Relaxed structures from a DFT study of cyclo[CCHCHCHCH] adsorbed on Al/Co-terminated CoAl(110)

They can include metastable forms and reference structures, such as a clean host or a free molecule. Learned potentials proposed many of the starting structures, and made any amorphous part.

A slab (Al32C5Co32H4), relaxed in rev-vdW-DF2 with the first 32 atoms held:
73
Lattice="9.8332 0 0 -3.2777 9.2708 0 0 0 22.5" pbc="T T F"
Al 0 0 6
Co 2.458 0 6
Al 4.917 0 6
Co 7.375 0 6
Co -0.819 2.318 6
Al 1.639 2.318 6
Co 4.097 2.318 6
Al 6.555 2.318 6
Al -1.639 4.635 6
Co 0.819 4.635 6
Al 3.278 4.635 6
Co 5.736 4.635 6
Co -2.458 6.953 6
Al 0 6.953 6
Co 2.458 6.953 6
Al 4.917 6.953 6
Co 0.819 1.159 8.007
Al 3.278 1.159 8.007
Co 5.736 1.159 8.007
Al 8.194 1.159 8.007
Al 0 3.477 8.007
Co 2.458 3.477 8.007
Al 4.917 3.477 8.007
Co 7.375 3.477 8.007
Co -0.819 5.794 8.007
Al 1.639 5.794 8.007
Co 4.097 5.794 8.007
Al 6.555 5.794 8.007
Al -1.639 8.112 8.007
Co 0.819 8.112 8.007
Al 3.278 8.112 8.007
Co 5.736 8.112 8.007
Co 2.481 0.009 10.033
Co 7.365 0 10.006
Al 1.636 2.32 10.025
Co 4.096 2.293 10.033
Al 6.557 2.32 10.024
Co 9.011 2.322 9.989
Al -1.637 4.635 10.009
Co 0.814 4.637 9.989
Al 3.28 4.634 9.99
Co 5.744 4.635 9.986
Co -2.455 6.946 9.986
Al -0.001 6.951 10.025
Co 2.455 6.962 10.006
Al 4.919 6.952 10.013
Al -3.276 9.27 9.99
Al 4.914 0.002 10.055
Co 0.772 1.133 11.92
Co 2.467 3.53 11.92
Co 7.387 3.499 11.936
Co -0.837 5.776 11.937
Co 4.089 5.771 11.917
Co 5.756 8.128 11.917
Co 5.781 1.131 12.01
Co 0.864 8.081 12.011
Al 8.192 1.162 12.107
Al 0.014 3.466 12.127
Al 4.918 3.485 12.074
Al 1.635 5.795 12.108
Al 6.541 5.804 12.127
Al -1.645 8.108 12.076
Al 3.347 8.063 12.19
Al 3.146 1.251 12.323
C 4.332 0.417 13.671
C 5.646 0.926 14.066
C 1.027 8.279 14.066
H 5.795 1.948 14.426
H 0.119 7.789 14.429
C 2.317 7.965 14.684
C 3.105 9.094 14.685
H 2.592 6.995 15.1
H 4.111 9.17 15.1

A slab (Al32C5Co32H4), relaxed in rev-vdW-DF2 with the first 32 atoms held:
73
Lattice="9.8332 0 0 -3.2777 9.2708 0 0 0 22.5" pbc="T T F"
Al 0 0 6
Co 2.458 0 6
Al 4.917 0 6
Co 7.375 0 6
Co -0.819 2.318 6
Al 1.639 2.318 6
Co 4.097 2.318 6
Al 6.555 2.318 6
Al -1.639 4.635 6
Co 0.819 4.635 6
Al 3.278 4.635 6
Co 5.736 4.635 6
Co -2.458 6.953 6
Al 0 6.953 6
Co 2.458 6.953 6
Al 4.917 6.953 6
Co 0.819 1.159 8.007
Al 3.278 1.159 8.007
Co 5.736 1.159 8.007
Al 8.194 1.159 8.007
Al 0 3.477 8.007
Co 2.458 3.477 8.007
Al 4.917 3.477 8.007
Co 7.375 3.477 8.007
Co -0.819 5.794 8.007
Al 1.639 5.794 8.007
Co 4.097 5.794 8.007
Al 6.555 5.794 8.007
Al -1.639 8.112 8.007
Co 0.819 8.112 8.007
Al 3.278 8.112 8.007
Co 5.736 8.112 8.007
Co 2.467 0.003 10
Al 4.919 0.008 10.038
Co 7.375 0.008 10.016
Al 1.639 2.325 10
Co 4.099 2.304 9.997
Al 6.547 2.314 10.04
Co 8.997 2.324 10.023
Co 0.809 4.64 10
Al 3.267 4.641 10.013
Co 5.744 4.631 9.994
Al 8.192 4.637 10.037
Co -2.456 6.951 9.994
Al -0.001 6.958 10.014
Co 2.448 6.959 9.992
Al 4.91 6.95 9.997
Al -3.266 9.268 10.015
Co 0.873 1.188 11.919
Co 2.424 3.471 11.936
Co -0.811 5.822 11.944
Co 4.094 5.825 11.93
Co 5.726 8.066 11.919
Co 7.331 3.466 12.033
Co 0.804 8.108 11.951
Al 8.284 1.114 12.091
Co 5.763 1.251 12.081
Al -0.013 3.491 12.144
Al 4.832 3.525 12.053
Al 1.646 5.791 12.142
Al 6.55 5.789 12.106
Al -1.651 8.128 12.123
Al 3.249 8.121 12.088
Al 3.306 1.171 12.162
C 6.855 1.778 13.618
C 7.042 3.171 14.07
C 7.916 1.048 14.306
H 6.181 3.801 14.319
H 4.689 9.23 14.378
C 8.193 3.219 14.96
C 8.701 1.947 15.104
H -1.304 4.115 15.482
H -0.275 1.656 15.709

A slab (Al32C5Co32H4), relaxed in rev-vdW-DF2 with the first 32 atoms held:
73
Lattice="9.8332 0 0 -3.2777 9.2708 0 0 0 22.5" pbc="T T F"
Al 0 0 6
Co 2.458 0 6
Al 4.917 0 6
Co 7.375 0 6
Co -0.819 2.318 6
Al 1.639 2.318 6
Co 4.097 2.318 6
Al 6.555 2.318 6
Al -1.639 4.635 6
Co 0.819 4.635 6
Al 3.278 4.635 6
Co 5.736 4.635 6
Co -2.458 6.953 6
Al 0 6.953 6
Co 2.458 6.953 6
Al 4.917 6.953 6
Co 0.819 1.159 8.007
Al 3.278 1.159 8.007
Co 5.736 1.159 8.007
Al 8.194 1.159 8.007
Al 0 3.477 8.007
Co 2.458 3.477 8.007
Al 4.917 3.477 8.007
Co 7.375 3.477 8.007
Co -0.819 5.794 8.007
Al 1.639 5.794 8.007
Co 4.097 5.794 8.007
Al 6.555 5.794 8.007
Al -1.639 8.112 8.007
Co 0.819 8.112 8.007
Al 3.278 8.112 8.007
Co 5.736 8.112 8.007
Co 2.445 0.008 9.984
Al 4.9 0.011 10.007
Co -0.81 2.309 9.979
Al 1.638 2.319 10.002
Co 4.085 2.328 9.984
Al 6.546 2.312 9.966
Al -1.622 4.624 10.017
Co 0.831 4.63 9.979
Co 2.478 6.947 10.009
Al 0.003 6.964 9.966
Co 4.109 9.255 10.009
Al 3.282 4.641 10.057
Co 5.73 4.662 10.055
Al 4.92 6.951 10.075
Co 7.348 6.95 10.055
Al 6.551 9.265 10.056
Co 0.852 1.207 11.95
Co 5.748 1.206 11.904
Co 7.36 3.356 11.887
Co -0.71 5.849 11.887
Co 0.779 8.085 11.904
Co 2.424 3.429 11.951
Al 3.307 1.138 12.142
Al 8.219 1.153 12.076
Al -0.03 3.499 12.131
Al 4.889 3.472 12.082
Al 1.653 5.773 12.076
Al -1.644 8.14 12.081
Co 5.654 8.112 12.148
Al 3.175 8.184 12.052
Al 6.801 5.622 12.195
Co 4.071 5.873 12.15
C 5.895 6.265 13.784
C 4.554 5.763 14.068
C 3.681 6.907 14.069
C 5.919 7.697 14.068
C 4.549 8.135 14.07
H 2.684 6.929 14.515
H 6.741 8.23 14.547
H 4.195 9.069 14.515
H 4.328 4.812 14.552

A slab (Al32C5Co32H4), relaxed in rev-vdW-DF2 with the first 32 atoms held:
73
Lattice="9.8332 0 0 -3.2777 9.2708 0 0 0 22.5" pbc="T T F"
Al 0 0 6
Co 2.458 0 6
Al 4.917 0 6
Co 7.375 0 6
Co -0.819 2.318 6
Al 1.639 2.318 6
Co 4.097 2.318 6
Al 6.555 2.318 6
Al -1.639 4.635 6
Co 0.819 4.635 6
Al 3.278 4.635 6
Co 5.736 4.635 6
Co -2.458 6.953 6
Al 0 6.953 6
Co 2.458 6.953 6
Al 4.917 6.953 6
Co 0.819 1.159 8.007
Al 3.278 1.159 8.007
Co 5.736 1.159 8.007
Al 8.194 1.159 8.007
Al 0 3.477 8.007
Co 2.458 3.477 8.007
Al 4.917 3.477 8.007
Co 7.375 3.477 8.007
Co -0.819 5.794 8.007
Al 1.639 5.794 8.007
Co 4.097 5.794 8.007
Al 6.555 5.794 8.007
Al -1.639 8.112 8.007
Co 0.819 8.112 8.007
Al 3.278 8.112 8.007
Co 5.736 8.112 8.007
Al 0.007 0.003 10
Al 4.921 0.001 10.013
Co 7.374 0.009 10
Al 1.647 2.31 10.014
Co 4.105 2.31 9.992
Al 6.561 2.323 10.038
Co 8.999 2.315 9.997
Co 0.811 4.642 9.995
Al 3.276 4.629 9.996
Co 5.742 4.638 10.015
Al 8.193 4.626 10.04
Co -2.448 6.94 10.022
Al 0.001 6.952 10.037
Co 2.455 6.955 9.994
Al 4.909 6.963 10.014
Co -0.812 9.263 10
Co 0.825 1.125 11.936
Co 2.487 3.484 11.93
Co 4.055 5.769 11.919
Co 0.842 8.13 11.944
Co 5.745 8.173 11.918
Co 5.736 1.143 11.95
Co -0.816 5.75 12.033
Al 3.27 1.164 12.143
Al 0.072 3.413 12.055
Al 4.933 3.45 12.084
Co 7.452 3.533 12.082
Al 1.634 5.789 12.107
Al 6.48 5.863 12.084
Al -1.621 8.103 12.146
Al 3.296 8.106 12.123
Al 8.195 1.189 12.162
C 7.569 4.739 13.62
C -1.024 5.398 14.074
H -0.133 4.811 14.323
C 6.515 5.49 14.296
H 5.474 5.163 14.365
C -1.378 6.501 14.955
C 7.084 6.54 15.091
H -0.657 7.129 15.476
H 6.511 7.249 15.689
